Relaxed structures: AlAs0.8125P0.1875/AlAs0.375P0.625 on GaP(001)

Each layer is strained to the substrate's lattice, and an alloy is one quasirandom cell.

A superlattice of the two layers (Al48As31P17), relaxed in r2SCAN:
96
Lattice="7.6863 0 0 0 7.6863 0 0 0 34.3305" pbc="T T T"
Al 3.855 3.846 0.735
Al 7.674 3.89 0.72
Al 7.674 7.64 0.72
Al 3.855 7.683 0.735
As 1.918 3.861 2.181
As 5.767 3.861 2.205
As 1.918 7.669 2.181
As 5.767 7.669 2.205
Al 1.909 1.922 3.623
Al 5.775 1.922 3.638
Al 1.958 5.765 3.676
Al 5.727 5.765 3.691
As 0.003 1.922 5.111
As 3.838 1.922 5.077
As 0.003 5.765 5.113
P 3.839 5.765 5.094
Al 3.841 3.88 6.504
Al 3.841 7.649 6.504
Al 0.001 -0.001 6.575
Al 0.001 3.844 6.575
As 1.946 3.847 8.004
As 5.739 3.847 8.003
As 1.946 7.682 8.004
As 5.739 7.682 8.003
Al 1.97 1.922 9.463
Al 5.716 1.922 9.466
Al 1.965 5.765 9.469
Al 5.721 5.765 9.472
As 0.002 1.922 10.885
P 3.84 1.922 10.885
As 0.002 5.765 10.884
P 3.84 5.765 10.885
Al 3.838 0 12.257
Al 0.005 3.848 12.347
Al 3.838 3.843 12.257
Al 0.005 7.681 12.347
As 1.951 3.851 13.777
As 5.736 3.851 13.755
As 1.951 7.678 13.777
As 5.736 7.678 13.755
Al 1.941 1.922 15.229
Al 5.746 1.922 15.2
Al 5.712 5.765 15.231
Al 1.977 5.765 15.261
As 7.673 5.765 16.649
As 3.858 1.922 16.699
As 7.671 1.922 16.654
P 3.861 5.765 16.678
Al 7.643 3.846 18.115
Al 3.888 3.894 18.107
Al 3.888 7.635 18.107
Al 7.643 7.684 18.115
As 1.922 3.86 19.524
P 5.766 3.86 19.531
As 1.922 7.669 19.524
P 5.766 7.67 19.531
Al 5.759 1.922 20.884
Al 5.803 5.765 20.932
Al 1.929 1.922 20.957
Al 1.881 5.765 21.006
As 3.863 1.922 22.391
As 7.668 1.922 22.376
As 3.86 5.765 22.389
P 7.667 5.765 22.379
Al 7.68 3.888 23.796
Al 7.68 7.642 23.796
Al 3.848 3.845 23.85
Al 3.848 7.684 23.85
P 1.905 3.857 25.192
P 5.781 3.857 25.192
P 1.905 7.672 25.192
P 5.781 7.672 25.192
Al 1.875 1.922 26.546
Al 5.811 1.922 26.531
Al 1.919 5.765 26.59
Al 5.768 5.765 26.575
As 3.854 1.922 27.955
P 7.675 1.922 27.953
P 3.855 5.765 27.951
P 7.676 5.765 27.952
Al 7.647 3.845 29.32
Al 7.647 7.685 29.32
Al 3.885 3.891 29.369
Al 3.885 7.639 29.369
As 1.906 3.859 30.762
P 5.783 3.858 30.759
As 1.906 7.67 30.762
P 5.783 7.671 30.759
Al 5.774 1.922 32.112
Al 1.915 1.922 32.194
Al 1.866 5.765 32.242
Al 5.818 5.765 32.159
As 3.867 1.922 33.607
As 7.664 1.922 33.63
As 3.864 5.765 33.603
P 7.662 5.765 33.628
